Relaxed crystal structures

Lu2Te4O11 (C2/c), relaxed in r2SCAN+rVV10:
{"group": "C2/c", "cell": {"a": 12.239, "b": 5.046, "c": 15.834, "beta": 106.39}, "sites": [["Lu", "8f", 0.1191, 0.2476, 0.036], ["Te", "8f", 0.1238, 0.2211, 0.6994], ["Te", "8f", 0.125, 0.2188, 0.3729], ["O", "4e", 0, 0.646, 0.25], ["O", "8f", 0.0241, 0.0784, 0.594], ["O", "8f", 0.0694, 0.3943, 0.4561], ["O", "8f", 0.1481, 0.4373, 0.1672], ["O", "8f", 0.2075, 0.0485, 0.9467], ["O", "8f", 0.2476, 0.0619, 0.6275]]}

TeO2 (I41/a), relaxed in r2SCAN+rVV10:
{"group": "I4_1/a", "origin": 2, "cell": {"a": 9.667, "c": 7.54}, "sites": [["Te", "16f", 0.9851, 0.9825, 0.2154], ["O", "16f", 0.9135, 0.0985, 0.0336], ["O", "16f", 0.8939, 0.0804, 0.416]]}

TeO2 (P21/c), relaxed in r2SCAN+rVV10:
{"group": "P2_1/n", "cell": {"a": 7.867, "b": 4.503, "c": 10.99, "beta": 96.98}, "sites": [["Te", "4e", 0.8757, 0.9274, 0.1736], ["Te", "4e", 0.2874, 0.834, 0.1257], ["O", "4e", 0.8283, 0.5354, 0.219], ["O", "4e", 0.7062, -0.0612, 0.0365], ["O", "4e", 0.0568, 0.748, 0.0711], ["O", "4e", 0.2712, 0.2183, 0.1949]]}
